Relaxed structures: Im-3m W(100) on Im-3m Cr(100)

4 cells of W(100) on 5 of Cr(100), with [010] along [012]; the film is strained by +4.4% and +4.4% in the plane and −3.1% along its normal. The learned potential PET-MAD placed the film on the substrate, for up to three pairs of terminations. DFT then relaxed up to 6 Å on each side of the interface, with the rest of the substrate held and the rest of the film rigid, and the same atoms of each slab alone.

The interface (Cr40W32), relaxed in r2SCAN+rVV10:
72
Lattice="2.9508 5.9016 0 -5.9016 2.9508 0 0 0 35.84" pbc="T T F"
Cr -1.475 1.475 6.627
Cr -4.426 4.426 6.627
Cr -1.475 4.426 6.627
Cr 1.475 4.426 6.627
Cr -1.475 7.377 6.627
Cr 0 0 8.102
Cr -2.951 2.951 8.102
Cr 0 2.951 8.102
Cr -2.951 5.902 8.102
Cr 0 5.902 8.102
Cr -1.475 1.475 9.577
Cr -4.426 4.426 9.577
Cr -1.475 4.426 9.577
Cr 1.475 4.426 9.577
Cr -1.475 7.377 9.577
Cr 0 0 11.053
Cr -2.951 2.951 11.053
Cr 0 2.951 11.053
Cr -2.951 5.902 11.053
Cr 0 5.902 11.053
Cr -1.473 1.479 12.535
Cr -4.429 4.428 12.535
Cr -1.472 4.424 12.535
Cr 1.473 4.423 12.535
Cr -1.475 7.377 12.517
Cr -2.952 2.962 13.989
Cr 0 2.951 14.034
Cr -2.949 5.891 13.99
Cr 0.011 5.903 13.99
Cr 2.94 5.901 13.989
Cr -1.475 7.377 15.439
Cr -1.492 1.526 15.511
Cr -4.476 4.41 15.511
Cr -1.425 4.444 15.511
Cr 1.493 4.376 15.511
Cr -3.039 3.062 16.849
Cr 2.842 5.814 16.85
Cr -2.863 5.792 16.851
Cr 0.112 5.99 16.851
Cr 0 2.952 17.137
W -2.119 2.001 18.744
W -4.947 3.787 18.743
W -0.956 5.072 18.744
W -3.786 6.861 18.743
W -0.002 2.954 20.197
W -2.952 4.431 20.214
W 1.473 5.905 20.214
W -1.477 7.381 20.179
W -2.219 2.221 21.772
W -5.169 3.689 21.772
W -0.736 5.173 21.772
W -3.686 6.641 21.772
W -0.001 2.956 23.281
W -2.952 4.431 23.28
W 1.474 5.906 23.28
W -1.477 7.382 23.273
W -2.215 2.218 24.829
W -5.166 3.693 24.829
W -0.739 5.169 24.829
W -3.69 6.644 24.829
W -0.001 2.958 26.314
W -2.952 4.433 26.314
W 1.474 5.909 26.314
W -1.476 7.384 26.314
W -2.212 2.221 27.941
W -5.163 3.696 27.941
W -0.736 5.172 27.941
W -3.687 6.647 27.941
W 0.006 2.958 29.212
W -2.945 4.434 29.212
W 1.481 5.909 29.212
W -1.47 7.384 29.212

The strained slab of Im-3m W(100) alone (W32), relaxed in r2SCAN+rVV10:
32
Lattice="2.9508 5.9016 0 -5.9016 2.9508 0 0 0 24" pbc="T T F"
W -2.214 2.224 6.884
W -5.165 3.699 6.884
W -0.739 5.175 6.884
W -3.69 6.65 6.884
W -0.002 2.962 8.144
W -2.953 4.437 8.144
W 1.473 5.913 8.144
W -1.478 7.388 8.144
W -2.215 2.224 9.744
W -5.166 3.699 9.744
W -0.74 5.175 9.744
W -3.691 6.65 9.744
W -0.003 2.962 11.227
W -2.953 4.437 11.228
W 1.473 5.912 11.227
W -1.478 7.388 11.228
W -2.216 2.224 12.782
W -5.167 3.699 12.782
W -0.741 5.175 12.782
W -3.692 6.65 12.782
W -0.002 2.964 14.267
W -2.953 4.439 14.267
W 1.473 5.914 14.267
W -1.478 7.39 14.267
W -2.213 2.227 15.894
W -5.164 3.702 15.894
W -0.738 5.177 15.894
W -3.688 6.653 15.894
W 0.004 2.964 17.166
W -2.946 4.439 17.166
W 1.48 5.915 17.166
W -1.471 7.39 17.166
